Relaxed crystal structures

MnPtSb6 (C2/m), relaxed in r2SCAN:
{"group": "C2/m", "cell": {"a": 13.329, "b": 9.48, "c": 9.495, "beta": 134.72}, "sites": [["Mn", "4e", 0.25, 0.25, 0], ["Pt", "4f", 0.25, 0.25, 0.5], ["Sb", "4i", 0.1569, 0, 0.507], ["Sb", "4i", 0.1584, 0, 0.8138], ["Sb", "8j", 0.0012, 0.3472, 0.6585], ["Sb", "8j", 0.153, 0.1575, 0.1534]]}
